Relaxed structures from a DFT study of Tl on In's site at the intrinsic stacking fault on (111) in InSb (F-43m)

They can include metastable forms, forms that only their symmetry keeps from distorting, and reference structures, such as a clean host or a free molecule. Many lattices were held, and may come from another functional. Learned potentials proposed many of the starting structures, and made any amorphous part.

A periodic cell with the fault and a point defect at one site (59 In, 60 Sb and 1 Tl atoms), relaxed in r2SCAN:
120
Lattice="13.928 -8.0413 0 0 16.0826 0 0 0 18.9736" pbc="T T T"
Sb 6.963 -4.022 2.83
Sb 11.605 -4.02 2.83
Sb 4.642 0 2.834
Sb 9.286 -0.001 2.835
Sb 13.926 0.001 2.83
Sb 2.32 4.021 2.835
Sb 6.963 4.021 2.835
Sb 11.607 4.021 2.83
Sb 4.642 8.043 2.835
Sb 9.286 8.042 2.83
Sb 13.926 8.041 2.836
Sb 2.321 12.06 2.83
In 9.285 -5.361 3.775
In 13.925 -5.359 3.775
In 6.964 -1.342 3.774
In 11.607 -1.341 3.778
In 4.642 2.681 3.782
In 9.287 2.681 3.774
In 2.319 6.703 3.775
In 6.966 6.703 3.774
In 11.605 6.7 3.778
In 0 10.722 3.775
In 4.642 10.723 3.778
In 2.321 14.74 3.774
Sb 9.284 -5.361 6.618
Sb 13.924 -5.36 6.617
Sb 6.964 -1.344 6.617
Sb 11.607 -1.341 6.621
Sb 4.643 2.68 6.626
Sb 9.287 2.682 6.617
Sb 2.317 6.703 6.617
Sb 6.966 6.702 6.617
Sb 11.606 6.701 6.621
Sb 0 10.721 6.618
Sb 4.642 10.723 6.621
Sb 2.32 14.74 6.617
In 11.605 -6.701 7.57
In 4.642 -2.679 7.571
In 9.286 -2.681 7.569
In 2.316 1.338 7.561
In 6.97 1.337 7.562
In 11.607 1.341 7.569
In 0 5.36 7.571
In 4.642 5.367 7.561
In 9.285 5.361 7.571
In 2.321 9.383 7.569
In 6.964 9.382 7.569
In -0.001 13.401 7.569
Sb 4.642 -2.679 10.426
Sb 9.289 -2.684 10.423
Sb 2.29 1.323 10.413
Sb 6.991 1.324 10.413
Sb 11.612 1.337 10.423
Sb 0.001 5.36 10.426
Sb 4.642 5.397 10.413
Sb 9.282 5.359 10.425
Sb 13.922 5.358 10.424
Sb 2.318 9.389 10.424
Sb 6.963 9.388 10.424
Sb 11.599 9.379 10.424
In 9.283 -5.361 11.378
In 13.916 -5.362 11.378
In 6.968 -1.347 11.377
In 11.607 -1.342 11.377
Tl 4.637 2.683 11.381
In 9.294 2.678 11.377
In 13.925 2.682 11.378
In 2.316 6.71 11.378
In 6.968 6.71 11.378
In 11.602 6.699 11.377
In 4.64 10.723 11.377
In 2.316 14.734 11.378
Sb 9.285 -5.361 14.232
Sb 2.321 -1.34 14.233
Sb 6.964 -1.341 14.232
Sb 11.607 -1.34 14.232
Sb -0.001 2.681 14.232
Sb 9.286 2.681 14.231
Sb 2.32 6.702 14.232
Sb 6.964 6.701 14.233
Sb 11.607 6.701 14.232
Sb 0 10.722 14.232
Sb 4.643 10.723 14.232
Sb 4.643 2.681 14.274
In 11.606 -6.7 15.177
In 4.642 -2.679 15.179
In 9.286 -2.68 15.177
In 2.316 1.338 15.187
In 6.972 1.336 15.186
In 11.606 1.341 15.177
In 0 5.361 15.179
In 4.642 5.369 15.187
In 9.286 5.362 15.178
In 2.323 9.382 15.177
In 6.964 9.381 15.178
In 0 13.402 15.178
Sb 11.606 -6.701 18.02
Sb 4.642 -2.68 18.021
Sb 9.285 -2.68 18.02
Sb 2.317 1.338 18.029
Sb 6.966 1.339 18.028
Sb 11.606 1.34 18.02
Sb 0 5.36 18.022
Sb 4.642 5.365 18.029
Sb 9.284 5.361 18.021
Sb 2.321 9.382 18.02
Sb 6.963 9.381 18.021
Sb -0.001 13.403 18.021
In 6.964 -4.021 18.964
In 11.606 -4.021 18.964
In 4.642 0 18.968
In 9.288 -0.001 18.969
In 2.321 4.021 18.968
In 6.964 4.021 18.968
In 11.607 4.021 18.964
In -0.001 8.042 18.964
In 4.642 8.045 18.97
In 9.285 8.042 18.963
In 13.924 8.04 18.971
In 2.321 12.062 18.963

A periodic cell with the fault and a point defect at one site (59 In, 60 Sb and 1 Tl atoms), relaxed in r2SCAN:
120
Lattice="13.928 -8.0413 0 0 16.0826 0 0 0 18.9736" pbc="T T T"
Sb 6.963 -4.019 2.833
Sb 11.601 -4.017 2.826
Sb -0.001 -0.001 2.833
Sb 4.642 0 2.833
Sb 9.284 0 2.833
Sb 2.32 4.021 2.832
Sb 6.968 4.023 2.826
Sb 11.608 4.021 2.833
Sb 0 8.04 2.832
Sb 4.643 8.04 2.832
Sb 9.286 8.042 2.832
Sb 2.321 12.056 2.827
In 9.284 -5.361 3.776
In 13.922 -5.358 3.766
In 6.963 -1.339 3.778
In 11.605 -1.339 3.776
In 4.647 2.684 3.768
In 9.286 2.681 3.776
In 2.321 6.701 3.778
In 6.965 6.702 3.776
In 11.606 6.701 3.778
In 0 10.721 3.777
In 4.643 10.72 3.776
In 2.321 14.737 3.768
Sb 9.277 -5.357 6.619
Sb 13.892 -5.341 6.607
Sb 6.961 -1.339 6.622
Sb 11.599 -1.336 6.619
Sb 4.671 2.698 6.608
Sb 9.289 2.684 6.619
Sb 13.927 2.673 6.619
Sb 2.32 6.7 6.621
Sb 6.969 6.705 6.619
Sb 11.608 6.702 6.621
Sb 4.642 10.717 6.619
Sb 2.32 14.708 6.607
In 9.283 -2.679 7.572
In 13.922 -2.671 7.572
Tl 2.315 1.344 7.566
In 6.972 1.341 7.571
In 11.604 1.342 7.571
In 4.648 5.37 7.57
In 9.288 5.363 7.571
In 13.924 5.351 7.571
In 2.321 9.379 7.571
In 6.962 9.382 7.57
In 11.594 9.382 7.572
In 4.646 13.395 7.572
Sb 11.606 -6.702 10.426
Sb 4.642 -2.68 10.427
Sb 9.284 -2.681 10.426
Sb 6.963 1.341 10.426
Sb 11.607 1.339 10.425
Sb -0.001 5.361 10.426
Sb 4.642 5.361 10.425
Sb 9.284 5.36 10.426
Sb 2.321 9.382 10.426
Sb 6.963 9.382 10.425
Sb 0 13.402 10.426
Sb 2.319 1.34 10.46
In 9.285 -5.362 11.377
In 13.922 -5.358 11.386
In 6.963 -1.339 11.377
In 11.605 -1.341 11.378
In 4.645 2.683 11.385
In 9.285 2.678 11.377
In 2.321 6.7 11.376
In 6.963 6.702 11.376
In 11.604 6.7 11.376
In -0.001 10.722 11.377
In 4.642 10.721 11.378
In 2.32 14.737 11.386
Sb 9.284 -5.36 14.232
Sb 13.925 -5.359 14.239
Sb 6.963 -1.34 14.232
Sb 11.607 -1.339 14.232
Sb 4.646 2.683 14.238
Sb 9.286 2.681 14.232
Sb 2.321 6.701 14.23
Sb 6.965 6.702 14.231
Sb 11.609 6.702 14.231
Sb 0 10.721 14.232
Sb 4.644 10.722 14.232
Sb 2.321 14.74 14.24
In 11.604 -6.701 15.18
In 4.644 -2.681 15.181
In 9.285 -2.679 15.176
In 2.323 1.342 15.178
In 6.967 1.34 15.18
In 11.607 1.341 15.178
In 0 5.363 15.18
In 4.643 5.364 15.179
In 9.288 5.363 15.175
In 2.323 9.381 15.176
In 6.965 9.381 15.178
In -0.001 13.4 15.18
Sb 11.606 -6.701 18.022
Sb 4.643 -2.681 18.023
Sb 9.282 -2.679 18.019
Sb 2.321 1.34 18.022
Sb 6.964 1.34 18.022
Sb 11.607 1.34 18.021
Sb -0.001 5.362 18.022
Sb 4.643 5.362 18.021
Sb 9.288 5.362 18.018
Sb 2.321 9.379 18.018
Sb 6.964 9.382 18.021
Sb -0.001 13.402 18.023
In 6.964 -4.021 18.967
In 11.604 -4.019 18.96
In 0 0 18.966
In 4.643 0 18.966
In 9.286 0.001 18.966
In 2.322 4.021 18.966
In 6.967 4.023 18.96
In 11.607 4.02 18.966
In 0 8.042 18.966
In 4.643 8.042 18.966
In 9.285 8.041 18.966
In 2.321 12.059 18.961

A periodic cell with the fault and a point defect at one site (59 In, 60 Sb and 1 Tl atoms), relaxed in r2SCAN:
120
Lattice="13.928 -8.0413 0 0 16.0826 0 0 0 18.9736" pbc="T T T"
In 4.648 -0.004 0.001
In 2.321 4.027 0.003
In 13.921 8.038 0.004
Sb 6.963 -4.02 2.832
Sb 11.606 -4.021 2.832
Sb 4.643 -0.002 2.84
Sb 9.285 0 2.831
Sb 2.319 4.024 2.842
Sb 6.962 4.02 2.832
Sb 11.605 4.02 2.832
Sb -0.001 8.042 2.832
Sb 4.641 8.042 2.832
Sb 9.283 8.041 2.832
Sb 13.923 8.039 2.843
Sb 2.32 12.063 2.832
In 9.284 -5.361 3.776
In 13.926 -5.361 3.782
In 2.32 -1.341 3.781
In 6.966 -1.341 3.78
In 11.606 -1.34 3.776
In 4.642 2.681 3.78
In 9.284 2.68 3.776
In 2.321 6.705 3.78
In 6.962 6.701 3.776
In 11.601 6.699 3.78
In -0.001 10.722 3.776
In 4.642 10.723 3.776
Sb 9.282 -5.36 6.618
Sb 13.926 -5.361 6.625
Sb 2.319 -1.34 6.624
Sb 6.964 -1.342 6.622
Sb 11.605 -1.34 6.618
Sb 4.642 2.681 6.623
Sb 9.284 2.681 6.618
Sb 13.927 2.68 6.619
Sb 2.319 6.704 6.622
Sb 6.963 6.701 6.619
Sb 11.604 6.7 6.622
Sb 4.641 10.721 6.619
In 4.643 -2.681 7.569
In 9.286 -2.681 7.571
In 13.926 -2.678 7.568
In 2.32 1.341 7.575
In 6.965 1.339 7.568
In 11.605 1.341 7.569
In 4.641 5.363 7.568
In 9.283 5.361 7.571
In 13.925 5.359 7.569
In 2.321 9.384 7.571
In 6.963 9.381 7.569
In 11.602 9.381 7.568
Sb 4.644 -2.682 10.422
Sb 9.284 -2.681 10.425
Sb 2.321 1.34 10.431
Sb 6.965 1.34 10.42
Sb 11.605 1.34 10.423
Sb -0.001 5.365 10.421
Sb 4.643 5.365 10.422
Sb 9.283 5.36 10.425
Sb 13.924 5.359 10.423
Sb 2.319 9.383 10.426
Sb 6.962 9.382 10.423
Sb 11.602 9.38 10.421
In 13.922 -5.358 11.366
In 6.963 -1.34 11.375
In 11.604 -1.341 11.376
In 4.646 2.684 11.37
In 9.284 2.679 11.376
In 13.925 2.68 11.377
In 2.321 6.702 11.376
In 6.963 6.703 11.377
In 11.603 6.7 11.377
In 4.641 10.721 11.377
In 9.283 10.721 11.377
In 2.32 14.735 11.371
Sb 13.89 -5.34 14.218
Sb 6.964 -1.34 14.231
Sb 11.602 -1.335 14.231
Sb 4.671 2.698 14.22
Sb 9.288 2.684 14.231
Sb 13.925 2.672 14.231
Sb 2.322 6.701 14.231
Sb 6.969 6.707 14.231
Sb 11.607 6.7 14.232
Sb 4.642 10.718 14.231
Sb 9.278 10.724 14.231
Sb 2.319 14.708 14.222
In 9.285 -2.679 15.177
In 13.924 -2.668 15.179
Tl 2.314 1.345 15.18
In 6.972 1.339 15.178
In 11.603 1.342 15.178
In 4.648 5.37 15.178
In 9.286 5.363 15.178
In 13.923 5.35 15.179
In 2.322 9.381 15.177
In 6.962 9.384 15.178
In 11.593 9.379 15.179
In 4.648 13.397 15.178
Sb 11.604 -6.701 18.021
Sb 4.64 -2.68 18.021
Sb 9.284 -2.679 18.02
Sb 6.964 1.34 18.021
Sb 11.608 1.34 18.021
Sb -0.001 5.359 18.022
Sb 4.641 5.363 18.022
Sb 9.284 5.361 18.021
Sb 13.926 5.36 18.021
Sb 2.321 9.381 18.02
Sb 6.964 9.384 18.021
Sb 2.32 1.34 18.061
In 6.963 -4.019 18.965
In 11.605 -4.02 18.965
In 9.285 0.002 18.965
In 6.962 4.021 18.966
In 11.605 4.02 18.966
In 0 8.041 18.965
In 4.643 8.042 18.965
In 9.283 8.041 18.966
In 2.319 12.062 18.965

A periodic cell with the fault and a point defect at one site (59 In, 60 Sb and 1 Tl atoms), relaxed in r2SCAN:
120
Lattice="13.928 -8.0413 0 0 16.0826 0 0 0 18.9736" pbc="T T T"
Sb 11.6 -4.017 2.831
Sb 0.001 0 2.833
Sb 4.642 -0.034 2.819
Sb 9.284 0.001 2.832
Sb 13.922 0.004 2.832
Sb 2.288 4.04 2.819
Sb 6.993 4.038 2.82
Sb 11.611 4.023 2.831
Sb 4.643 8.04 2.832
Sb 9.291 8.046 2.831
Sb 2.32 12.055 2.832
Sb 6.963 12.057 2.832
In 9.284 -5.36 3.777
In 13.916 -5.361 3.778
In 6.969 -1.347 3.778
In 11.605 -1.339 3.778
Tl 4.637 2.683 3.773
In 9.293 2.681 3.778
In 13.926 2.682 3.777
In 2.317 6.711 3.778
In 6.97 6.71 3.777
In 11.608 6.703 3.778
In 4.642 10.719 3.778
In 2.317 14.733 3.778
Sb 9.285 -5.36 6.62
Sb 2.321 -1.34 6.621
Sb 6.963 -1.341 6.621
Sb 11.606 -1.339 6.622
Sb -0.001 2.681 6.621
Sb 9.284 2.681 6.621
Sb 2.32 6.701 6.621
Sb 6.963 6.7 6.62
Sb 11.607 6.701 6.621
Sb 0 10.721 6.62
Sb 4.644 10.722 6.621
Sb 4.641 2.681 6.656
In 11.606 -6.701 7.57
In 4.642 -2.68 7.571
In 9.285 -2.681 7.571
In 2.317 1.338 7.579
In 6.969 1.337 7.578
In 11.606 1.342 7.571
In -0.001 5.361 7.571
In 4.642 5.367 7.578
In 9.286 5.362 7.57
In 2.322 9.382 7.57
In 6.965 9.38 7.57
In 0.001 13.401 7.57
Sb 11.606 -6.701 10.424
Sb 4.643 -2.681 10.426
Sb 9.284 -2.681 10.425
Sb 2.317 1.338 10.433
Sb 6.966 1.339 10.432
Sb 11.608 1.34 10.425
Sb 0 5.361 10.426
Sb 4.643 5.363 10.432
Sb 9.285 5.36 10.425
Sb 2.321 9.381 10.425
Sb 6.965 9.382 10.424
Sb 0 13.402 10.425
In 9.285 -5.362 11.377
In 13.924 -5.36 11.38
In 6.964 -1.342 11.38
In 11.605 -1.341 11.375
In 4.64 2.68 11.377
In 9.287 2.68 11.379
In 2.319 6.702 11.38
In 6.965 6.703 11.379
In 11.606 6.7 11.375
In 0 10.722 11.377
In 4.642 10.72 11.375
In 2.321 14.739 11.38
Sb 9.286 -5.36 14.232
Sb 2.322 -1.341 14.234
Sb 6.964 -1.341 14.234
Sb 11.605 -1.338 14.23
Sb 0 2.681 14.233
Sb 4.644 2.681 14.232
Sb 9.286 2.682 14.233
Sb 2.32 6.702 14.234
Sb 6.966 6.701 14.232
Sb 11.611 6.703 14.229
Sb 0.001 10.721 14.232
Sb 4.644 10.719 14.229
In 11.607 -6.7 15.178
In 9.287 -2.68 15.178
In 13.925 -2.678 15.174
In 2.323 1.341 15.178
In 6.965 1.34 15.178
In 11.607 1.342 15.178
In 4.643 5.362 15.177
In 9.291 5.364 15.173
In 2.323 9.382 15.178
In 6.966 9.381 15.178
In 0.002 13.401 15.178
In 4.643 13.399 15.174
Sb 11.607 -6.7 18.02
Sb 9.285 -2.679 18.021
Sb 13.923 -2.677 18.016
Sb 2.32 1.34 18.02
Sb 6.963 1.341 18.02
Sb 11.606 1.341 18.021
Sb 4.642 5.362 18.02
Sb 9.29 5.363 18.015
Sb 2.322 9.381 18.021
Sb 6.965 9.381 18.021
Sb 0.001 13.402 18.021
Sb 4.643 13.397 18.016
In 6.965 -4.022 18.965
In 11.606 -4.02 18.965
In 0 0 18.966
In 4.642 -0.005 18.957
In 9.284 0.001 18.965
In 2.317 4.024 18.956
In 6.969 4.024 18.957
In 11.608 4.021 18.965
In -0.001 8.043 18.965
In 4.643 8.042 18.965
In 9.287 8.042 18.965
In 2.322 12.061 18.965

A periodic cell with the fault and a point defect at one site (59 In, 60 Sb and 1 Tl atoms), relaxed in r2SCAN:
120
Lattice="13.928 -8.0413 0 0 16.0826 0 0 0 18.9736" pbc="T T T"
Sb 6.963 -4.021 2.833
Sb 11.605 -4.021 2.833
Sb 4.642 0 2.833
Sb 9.284 0 2.833
Sb 2.32 4.021 2.833
Sb 6.963 4.02 2.833
Sb 11.606 4.02 2.832
Sb -0.001 8.041 2.833
Sb 4.642 8.041 2.833
Sb 9.284 8.041 2.833
Sb 2.32 12.062 2.833
Sb -0.001 0.001 2.868
In 9.284 -5.361 3.777
In 2.326 -1.343 3.785
In 6.963 -1.34 3.777
In 11.606 -1.341 3.777
In -0.001 2.686 3.786
In 4.642 2.681 3.777
In 9.285 2.68 3.777
In 2.321 6.701 3.777
In 6.964 6.701 3.777
In 11.601 6.698 3.785
In -0.001 10.722 3.777
In 4.641 10.721 3.777
Sb 9.283 -5.361 6.621
Sb 13.926 -5.358 6.628
Sb 2.322 -1.342 6.628
Sb 6.962 -1.341 6.62
Sb 11.606 -1.34 6.62
Sb 4.641 2.68 6.621
Sb 9.283 2.68 6.62
Sb 13.927 2.679 6.62
Sb 2.319 6.701 6.62
Sb 6.962 6.7 6.62
Sb 11.603 6.699 6.627
Sb 4.642 10.722 6.62
In 11.604 -6.701 7.572
In 4.643 -2.681 7.575
In 9.285 -2.68 7.569
In 2.321 1.341 7.572
In 6.963 1.339 7.569
In 11.604 1.34 7.569
In -0.001 5.363 7.575
In 4.641 5.362 7.569
In 9.282 5.359 7.574
In 2.322 9.382 7.569
In 6.962 9.38 7.569
In -0.001 13.401 7.572
Sb 11.605 -6.701 10.426
Sb 4.643 -2.682 10.428
Sb 9.283 -2.679 10.423
Sb 13.926 -2.679 10.428
Sb 2.319 1.34 10.426
Sb 6.963 1.34 10.423
Sb 11.604 1.339 10.423
Sb 4.642 5.361 10.423
Sb 9.282 5.359 10.427
Sb 13.926 5.36 10.426
Sb 2.321 9.38 10.423
Sb 6.961 9.381 10.423
In 13.926 -5.36 11.377
In 6.962 -1.339 11.378
In 11.603 -1.341 11.378
In 4.642 2.681 11.372
In 9.284 2.679 11.377
In 13.926 2.678 11.372
In 2.321 6.7 11.378
In 6.961 6.702 11.377
In 11.603 6.7 11.377
In 4.64 10.72 11.378
In 9.281 10.722 11.372
In 2.32 14.741 11.377
Sb 9.279 -5.357 14.226
Sb 2.32 -1.339 14.231
Sb 6.963 -1.34 14.232
Sb 11.605 -1.34 14.232
Sb 0 2.681 14.231
Sb 4.648 2.684 14.226
Sb 9.285 2.681 14.232
Sb 2.321 6.7 14.232
Sb 6.964 6.702 14.232
Sb 11.607 6.701 14.23
Sb 0 10.716 14.225
Sb 4.642 10.722 14.232
In 11.601 -6.698 15.168
In 4.641 -2.679 15.177
In 9.284 -2.679 15.178
In 2.327 1.344 15.169
In 6.965 1.341 15.177
In 11.606 1.34 15.177
In -0.001 5.361 15.177
In 4.643 5.362 15.178
In 9.286 5.362 15.177
In 2.322 9.381 15.177
In 6.963 9.382 15.178
In 0 13.396 15.169
Sb 11.574 -6.682 18.007
Sb 4.642 -2.68 18.02
Sb 9.279 -2.676 18.021
Sb 6.967 1.343 18.02
Sb 11.605 1.334 18.02
Sb 2.35 1.358 18.008
Sb -0.001 5.36 18.02
Sb 4.647 5.364 18.02
Sb 9.285 5.361 18.02
Sb 2.321 9.376 18.02
Sb 6.958 9.384 18.02
Sb 0 13.369 18.008
Tl 13.925 -8.038 18.962
In 6.962 -4.02 18.967
In 11.602 -4.012 18.967
In 4.651 -0.001 18.966
In 9.284 0.001 18.966
In 2.326 4.029 18.966
In 6.966 4.023 18.966
In 11.602 4.013 18.965
In -0.001 8.039 18.966
In 4.642 8.042 18.966
In 9.276 8.041 18.966
In 2.326 12.055 18.966
